Relaxed point defects in FeMgO2 (P21/c)

Each is one defect in a periodic cell, named by the atoms that it adds and removes. Nearby atoms may have rearranged, and its site needn't be the most stable one. Unless it was free, the lattice is the bulk crystal's, which may come from another functional.

One Fe vacancy (Fe23Mg24O48, net moment 2 μB), relaxed in r2SCAN+U:
95
Lattice="-1.8404 -9.0253 4.8888 0 -18.0506 0 10.6117 0 0.0372" pbc="T T T"
Mg 2.556 -16.602 0.011
Fe 5.294 -15.057 0.02
Mg 2.635 -13.565 0.025
Mg 2.643 -10.558 0.012
Fe 0 -9.025 0
Fe 5.306 -9.025 0.019
Mg 2.639 -7.53 0.012
Fe 5.308 -6.013 0.021
Mg 2.638 -4.531 0.026
Mg 2.611 -1.507 0.045
Fe 5.306 0 0.019
Fe 10.599 -15.129 0.064
Fe 10.591 -5.992 0.051
O 6.266 -19.586 1.228
O 6.233 -16.586 1.218
O 3.445 -15.116 1.246
O 0.922 -13.605 1.225
O 6.273 -13.584 1.219
O 6.239 -10.584 1.206
O 0.874 -7.593 1.245
O 6.245 -7.579 1.221
O 8.741 -6.019 1.219
O 0.929 -4.584 1.211
O 6.241 -4.548 1.219
O 0.902 -19.686 1.304
O 3.414 -18.111 1.252
O 8.726 -17.979 1.325
O 8.784 -15.103 1.264
O 3.443 -12.1 1.27
O 8.808 -12.026 1.304
O 0.862 -10.591 1.252
O 3.424 -9.094 1.25
O 8.784 -9.096 1.281
O 3.425 -6.088 1.254
O 3.451 -3.075 1.257
O 8.784 -3.022 1.259
O 0.902 -16.515 1.351
Fe -0.851 -16.629 2.301
Fe -0.865 -19.518 2.384
Mg 1.708 -18.069 2.421
Fe -0.92 -13.538 2.444
Mg 7.021 -12.046 2.447
Mg 7.049 -5.983 2.444
Fe -0.92 -4.513 2.444
Mg 1.722 -21.093 2.482
Mg 7.054 -21.038 2.456
Fe 4.386 -19.552 2.463
Mg 7.03 -18.034 2.461
Fe 4.376 -16.547 2.459
Mg 1.75 -15.03 2.479
Mg 7.052 -15.041 2.459
Fe 4.386 -13.538 2.463
Mg 1.719 -12.035 2.467
Fe 4.395 -10.529 2.467
Mg 1.742 -9.042 2.465
Mg 7.063 -9.007 2.505
Fe 9.637 -7.558 2.542
Fe 4.385 -7.524 2.463
Mg 1.717 -6.038 2.47
Fe 4.386 -4.513 2.463
Fe 9.622 -10.447 2.625
O -0.013 -17.98 3.646
O -0.037 -15.05 3.622
O 7.87 -10.561 3.575
O 0.045 -9.097 3.601
O 7.869 -7.39 3.622
O -0.012 -24.054 3.667
O 5.32 -24.001 3.669
O 2.53 -22.528 3.707
O 7.842 -22.492 3.715
O 0.03 -21.057 3.707
O 5.347 -20.988 3.672
O 2.527 -19.497 3.705
O 7.898 -19.483 3.681
O 5.347 -17.982 3.676
O 2.533 -16.491 3.72
O 7.909 -16.485 3.674
O 5.329 -14.976 3.656
O 2.499 -13.492 3.708
O 7.849 -13.471 3.701
O -0.013 -11.972 3.662
O 5.326 -11.96 3.68
O 2.538 -10.49 3.708
O 5.357 -8.965 3.674
O 2.505 -7.49 3.698
Mg 6.161 -25.569 4.881
Mg 6.134 -22.544 4.9
Fe -1.819 -21.084 4.875
Fe 3.463 -21.063 4.905
Mg 6.132 -19.546 4.914
Mg 6.129 -16.517 4.914
Mg 6.136 -13.511 4.901
Fe 3.477 -12.019 4.906
Fe -1.828 -11.947 4.862
Mg 6.215 -10.474 4.915
